Relaxed surfaces of Hf4NbN5 (I4/m)

Miller indices refer to the conventional cell with roughly a = 7.1 Å, c = 4.5 Å. A slab's termination, or an adsorbate's site, needn't be the most stable one. Unless it was free, the lattice is the bulk crystal's, which may come from another functional.

A (310) slab (20 Hf, 25 N and 5 Nb atoms), relaxed in PBEsol:
50
Lattice="4.4762 0 0 2.2381 11.2055 0 0 0 24.0593" pbc="T T F"
N 4.476 0.022 7.403
N 2.238 2.232 7.478
N 4.476 4.482 7.455
N 2.238 6.758 7.478
N 4.476 8.968 7.486
Hf 4.476 6.682 7.638
Hf 2.238 0.029 7.665
Hf 4.476 2.257 7.659
Hf 2.238 9 7.666
Nb 2.238 4.49 7.759
N 2.238 0.023 9.786
Hf 2.238 2.272 9.764
N 4.476 2.27 9.797
Hf 4.476 4.518 9.803
Hf 2.238 6.669 9.789
N 4.476 6.749 9.76
N 2.238 8.923 9.778
Hf 4.476 8.977 9.8
Nb 2.238 11.202 9.766
N 2.238 4.47 9.898
Hf 2.238 0.033 12.023
N 2.238 2.243 12.017
Hf 4.476 2.208 12.037
N 4.476 4.448 12.025
N 2.238 6.723 12.03
Nb 4.476 6.723 12.03
Hf 2.238 8.975 11.977
N 4.476 8.999 12.035
N 2.238 11.204 12.042
Hf 2.238 4.471 12.082
N 2.238 8.977 14.162
Nb 2.238 2.244 14.293
N 4.476 2.219 14.273
N 2.238 4.523 14.282
Hf 4.476 4.469 14.26
N 4.476 6.698 14.299
Hf 2.238 6.777 14.27
Hf 4.476 8.928 14.256
Hf 2.238 11.175 14.295
N 4.476 11.176 14.263
Nb 2.238 8.957 16.3
Hf 4.476 2.212 16.394
Hf 2.238 4.447 16.393
Hf 4.476 6.765 16.422
Hf 4.476 11.189 16.401
N 4.476 0.009 16.582
N 4.476 4.478 16.573
N 2.238 6.688 16.582
N 4.476 8.965 16.604
N 2.238 2.219 16.656

A (310) slab with Hf8N10 beyond the crystal's formula (40 Hf, 50 N and 8 Nb atoms), relaxed in PBEsol:
98
Lattice="4.4762 0 0 0 22.411 0 0 0 24.0593" pbc="T T F"
N 2.238 11.272 7.423
N 2.238 15.683 7.448
N 0 22.391 7.401
N 0 9.039 7.5
N 0 13.453 7.497
N 0 17.946 7.49
N 2.238 20.133 7.482
N 2.238 2.087 7.588
Hf 0 2.361 7.628
Hf 0 6.521 7.571
N 2.238 6.892 7.586
Hf 2.238 9.028 7.646
Hf 2.238 17.862 7.646
Hf 2.238 22.402 7.649
N 0 4.481 7.665
Hf 0 11.278 7.666
Hf 2.238 13.49 7.675
Hf 0 20.167 7.665
Nb 0 15.682 7.77
N 0 2.274 9.745
Hf 2.238 2.323 9.735
N 0 6.721 9.67
N 2.238 8.923 9.722
Nb 0 22.398 9.745
N 2.238 0.029 9.757
Hf 0 4.506 9.784
Hf 2.238 6.639 9.767
Hf 0 8.957 9.772
N 0 11.22 9.787
Nb 2.238 11.218 9.798
Hf 0 13.48 9.783
N 2.238 13.482 9.817
Hf 2.238 15.721 9.817
Hf 0 17.872 9.799
N 2.238 17.943 9.769
N 0 20.118 9.776
Hf 2.238 20.165 9.794
N 0 15.678 9.91
N 2.238 4.487 9.954
Hf 2.238 8.99 11.905
N 0 0.008 12.033
Hf 2.238 0.042 11.995
Hf 0 2.219 12.008
N 2.238 2.249 11.983
N 0 4.446 12.047
Nb 0 6.723 12.03
N 2.238 6.723 12.03
N 0 9.001 12.012
N 0 13.439 12.026
N 2.238 15.646 12.034
N 0 17.929 12.03
Nb 2.238 17.929 12.03
Hf 0 20.191 11.968
N 2.238 20.212 12.025
Hf 0 11.228 12.052
N 2.238 11.198 12.076
Hf 2.238 13.405 12.064
Hf 0 15.667 12.092
Hf 2.238 4.457 12.155
N 2.238 8.96 14.105
N 0 20.179 14.149
Hf 2.238 20.137 14.242
N 2.238 22.376 14.243
N 0 2.226 14.272
Nb 2.238 2.229 14.262
Hf 0 4.49 14.287
N 2.238 4.523 14.338
Hf 2.238 6.808 14.293
Hf 0 8.941 14.276
Hf 2.238 11.124 14.324
N 0 11.172 14.314
N 2.238 13.418 14.303
Nb 0 13.46 14.314
N 0 15.74 14.283
Hf 2.238 15.693 14.266
N 2.238 17.915 14.291
Hf 0 17.985 14.261
Hf 0 22.378 14.276
N 0 6.726 14.39
Nb 0 20.176 16.289
Hf 0 2.169 16.393
Hf 2.238 4.418 16.413
N 0 8.966 16.394
Hf 0 11.086 16.431
Hf 2.238 13.455 16.41
Hf 0 15.691 16.394
Hf 2.238 17.995 16.413
Hf 2.238 22.367 16.384
N 2.238 6.555 16.474
Hf 0 6.926 16.489
N 2.238 11.36 16.471
N 2.238 2.175 16.637
N 0 4.407 16.559
N 2.238 15.725 16.578
N 0 17.912 16.569
N 2.238 20.175 16.611
N 0 22.404 16.563
N 0 13.467 16.659

A (310) slab with Hf2N5Nb beyond the crystal's formula (38 Hf, 50 N and 10 Nb atoms), relaxed in PBEsol:
98
Lattice="8.9524 0 0 2.2381 11.2055 0 0 0 24.0593" pbc="T T F"
N 2.234 11.158 7.415
N 6.716 11.199 7.422
N 2.227 2.201 7.482
N 6.729 2.252 7.486
N 4.475 4.475 7.512
N 4.482 8.959 7.5
N 8.956 4.396 7.561
Hf 4.476 6.631 7.586
N 2.331 6.72 7.563
N 6.625 6.742 7.563
Hf 2.168 8.907 7.636
Hf 6.779 8.905 7.638
N 8.945 9.12 7.596
Hf 6.708 0.051 7.665
Hf 8.96 2.184 7.683
Hf 4.469 2.265 7.664
Nb 2.099 4.47 7.739
Nb 6.863 4.479 7.742
Hf 4.48 11.194 7.652
Hf 2.167 6.675 9.741
N 4.476 6.717 9.662
Hf 6.785 6.674 9.743
N 2.228 8.902 9.748
N 6.721 8.925 9.749
Nb 4.477 0.021 9.773
N 6.715 0.005 9.789
Hf 2.241 2.259 9.762
N 4.476 2.297 9.788
Hf 6.713 2.281 9.769
N 8.954 2.262 9.816
Hf 4.476 4.529 9.811
Hf 8.954 4.568 9.771
Hf 4.47 8.918 9.785
Hf 8.956 8.9 9.786
Nb 2.237 11.17 9.773
N 4.476 11.186 9.764
N 2.233 4.476 9.877
N 6.722 4.485 9.879
N 8.953 6.729 9.884
Nb 4.482 6.726 11.92
N 0 0.002 12.049
Hf 2.237 0.025 12.015
Hf 6.715 0.035 12.046
N 2.238 2.239 12.01
Hf 4.475 2.206 12.013
N 6.715 2.248 12.011
Hf 8.954 2.216 12.044
N 4.478 4.444 12.042
N 8.952 4.443 12.034
N 2.238 6.723 12.03
N 6.714 6.723 12.03
Hf 2.244 8.957 11.979
N 4.477 9.004 12.025
Hf 6.707 8.951 11.984
N 8.951 9.002 12.017
N 6.714 11.199 12.049
Hf 2.232 4.49 12.08
Hf 6.722 4.496 12.075
Nb 8.947 6.72 12.139
N 4.476 6.718 14.176
Hf 8.953 8.917 14.249
N 2.244 8.971 14.182
N 6.706 8.962 14.18
N 4.475 11.185 14.243
N 4.475 2.236 14.271
Nb 6.713 2.221 14.287
Nb 2.239 2.277 14.287
N 8.953 2.261 14.295
N 2.248 4.545 14.311
Hf 4.473 4.547 14.274
N 6.707 4.521 14.31
Hf 8.958 4.529 14.274
Hf 2.309 6.772 14.319
Hf 6.644 6.773 14.316
Hf 4.475 8.879 14.288
N 8.953 11.149 14.271
Hf 2.235 11.187 14.297
Hf 6.715 11.166 14.29
N 8.952 6.729 14.398
Nb 2.377 8.977 16.32
Nb 6.565 8.968 16.318
Hf 2.231 0.057 16.376
Hf 4.483 2.191 16.394
Hf 8.949 2.252 16.407
Hf 2.308 4.54 16.423
Hf 6.65 4.542 16.422
Hf 8.96 11.182 16.395
N 4.483 4.326 16.464
N 2.146 6.726 16.496
N 6.804 6.704 16.496
Hf 8.952 6.816 16.473
N 8.954 8.972 16.548
N 4.472 9.051 16.499
N 0.011 0.04 16.578
N 6.713 2.247 16.637
N 2.242 2.289 16.644
N 8.947 4.487 16.56
N 6.7 11.195 16.573

A (310) slab with Hf24N30 beyond the crystal's formula (40 Hf, 50 N and 4 Nb atoms), relaxed in PBEsol:
94
Lattice="8.9524 0 0 2.2381 11.2055 0 0 0 24.0593" pbc="T T F"
N 6.708 11.192 7.314
N 8.955 0.044 7.463
N 4.473 8.999 7.524
N 8.949 8.995 7.538
N 6.684 2.102 7.609
Hf 8.954 2.329 7.646
Hf 4.471 2.403 7.647
Hf 4.468 6.536 7.592
Hf 8.963 6.513 7.579
N 2.22 6.886 7.592
N 6.725 6.881 7.586
Hf 2.307 0.022 7.671
Hf 6.635 0.023 7.656
N 2.257 2.104 7.651
N 4.469 4.488 7.682
N 8.957 4.472 7.691
Hf 2.234 9.027 7.653
Hf 6.713 8.998 7.658
N 6.693 0.009 9.74
N 4.476 2.343 9.736
Hf 6.694 2.288 9.734
N 4.479 6.735 9.677
N 8.948 6.701 9.682
N 2.234 8.942 9.724
N 6.716 8.871 9.739
N 2.234 0.011 9.755
Nb 8.934 0.026 9.796
Hf 2.26 2.289 9.779
N 8.95 2.268 9.752
Hf 4.481 4.53 9.815
Hf 8.948 4.473 9.785
Hf 2.251 6.645 9.768
Hf 6.701 6.608 9.753
Hf 4.499 8.973 9.783
Hf 8.926 8.976 9.788
N 2.239 4.491 9.974
N 6.714 4.465 9.97
Hf 2.236 9.003 11.907
Hf 6.716 9.02 11.896
Hf 2.266 0.041 12.005
Hf 6.69 0.039 11.988
N 2.24 2.237 11.994
N 6.709 2.222 11.958
N 2.238 6.723 12.03
Nb 4.498 6.716 11.964
N 6.714 6.723 12.03
N 4.475 9.012 12.002
N 8.952 9.013 12.003
N 4.482 0.019 12.101
N 8.95 0.004 12.065
Hf 4.501 2.202 12.072
Hf 8.924 2.2 12.054
N 4.477 4.433 12.056
N 8.954 4.434 12.057
Nb 8.931 6.73 12.096
Hf 2.24 4.444 12.152
Hf 6.712 4.427 12.164
N 2.237 8.955 14.085
N 6.714 8.981 14.089
Hf 8.948 8.917 14.245
Nb 2.257 2.215 14.264
N 4.498 2.232 14.319
N 8.956 2.23 14.305
N 2.242 4.505 14.335
Hf 4.503 4.471 14.272
Hf 8.929 4.474 14.276
N 6.712 4.575 14.32
Hf 2.226 6.802 14.291
Hf 6.727 6.839 14.306
Hf 4.481 8.974 14.274
N 8.952 11.103 14.323
N 4.478 11.179 14.307
Hf 6.735 11.159 14.325
Hf 11.169 11.158 14.28
N 4.48 6.745 14.377
N 8.949 6.712 14.382
N 8.933 0.137 16.408
Hf 4.556 2.218 16.404
Hf 8.883 2.219 16.389
Hf 2.242 4.419 16.407
Hf 6.716 4.448 16.401
N 4.471 8.974 16.368
N 8.96 8.959 16.377
Hf 8.957 11.043 16.413
Hf 4.474 11.117 16.413
N 4.507 0.139 16.451
N 8.955 4.447 16.536
N 4.48 4.452 16.521
N 2.256 6.56 16.467
N 6.703 6.565 16.473
Hf 4.466 6.933 16.481
Hf 8.96 6.91 16.467
N 2.235 2.197 16.596
N 6.721 2.254 16.746

A (310) slab with Hf8N10 beyond the crystal's formula (20 Hf, 25 N and 3 Nb atoms), relaxed in PBEsol:
48
Lattice="4.4762 0 0 2.2381 11.2055 0 0 0 24.0593" pbc="T T F"
N 4.476 0.041 7.412
N 4.476 8.997 7.501
Hf 2.238 0.035 7.641
N 2.238 2.118 7.623
Hf 4.476 6.517 7.578
N 2.238 6.873 7.585
Hf 2.238 8.997 7.644
Hf 4.476 2.375 7.65
N 4.476 4.481 7.686
N 4.476 6.715 9.676
N 2.238 8.92 9.718
N 2.238 0.019 9.753
Nb 4.476 0.011 9.772
Hf 2.238 2.324 9.761
N 4.476 2.287 9.764
Hf 4.476 4.509 9.804
Hf 2.238 6.636 9.77
Hf 4.476 8.943 9.772
N 2.238 4.488 9.971
Hf 2.238 8.992 11.892
Hf 2.238 0.031 12.029
N 2.238 2.243 11.997
Hf 4.476 2.21 12.03
N 2.238 6.723 12.03
Nb 4.476 6.723 12.03
N 4.476 9.009 11.999
N 4.476 4.438 12.06
N 2.238 11.204 12.063
Hf 2.238 4.454 12.167
N 2.238 8.959 14.088
Nb 2.238 2.23 14.287
N 4.476 2.222 14.306
N 2.238 4.527 14.341
Hf 4.476 4.504 14.288
Hf 2.238 6.81 14.289
Hf 4.476 8.937 14.255
Hf 2.238 11.122 14.299
N 4.476 11.16 14.295
N 4.476 6.732 14.383
N 4.477 0.123 16.436
Hf 4.476 2.206 16.418
Hf 2.238 4.449 16.416
N 4.476 8.965 16.373
Hf 4.476 11.072 16.409
N 2.238 6.574 16.474
Hf 4.476 6.929 16.481
N 2.238 2.2 16.647
N 4.476 4.449 16.558
